Relaxed surfaces of BaNb2O3 (I4/mmm)

Miller indices refer to the conventional cell with roughly a = 4.1 Å, c = 21.8 Å. A slab's termination, or an adsorbate's site, needn't be the most stable one. Unless it was free, the lattice is the bulk crystal's, which may come from another functional.

A (001) slab (2 Ba, 4 Nb and 6 O atoms), relaxed in r2SCAN:
12
Lattice="4.1282 0 0 0 4.1282 0 0 0 24.1731" pbc="T T F"
O 0 0 7.94
Ba 2.064 2.064 8.055
O 2.064 0 9.939
O 0 2.064 9.939
Nb 0 0 10.005
Nb 2.064 0 12.087
Nb 0 2.064 12.087
Nb 0 0 14.168
O 2.064 0 14.235
O 0 2.064 14.235
Ba 2.064 2.064 16.118
O 0 0 16.233

A (001) slab with Ba2O2 beyond the crystal's formula (4 Ba, 4 Nb and 8 O atoms), relaxed in r2SCAN:
16
Lattice="4.1282 0 0 0 4.1282 0 0 0 29.4526" pbc="T T F"
Ba 0 0 7.996
O 2.064 2.064 8.116
O 0 0 10.518
Ba 2.064 2.064 10.666
O 2.064 0 12.601
O 0 2.064 12.601
Nb 0 0 12.657
Nb 2.064 0 14.726
Nb 0 2.064 14.726
Nb 0 0 16.796
O 2.064 0 16.852
O 0 2.064 16.852
Ba 2.064 2.064 18.787
O 0 0 18.934
O 2.064 2.064 21.337
Ba 0 0 21.457
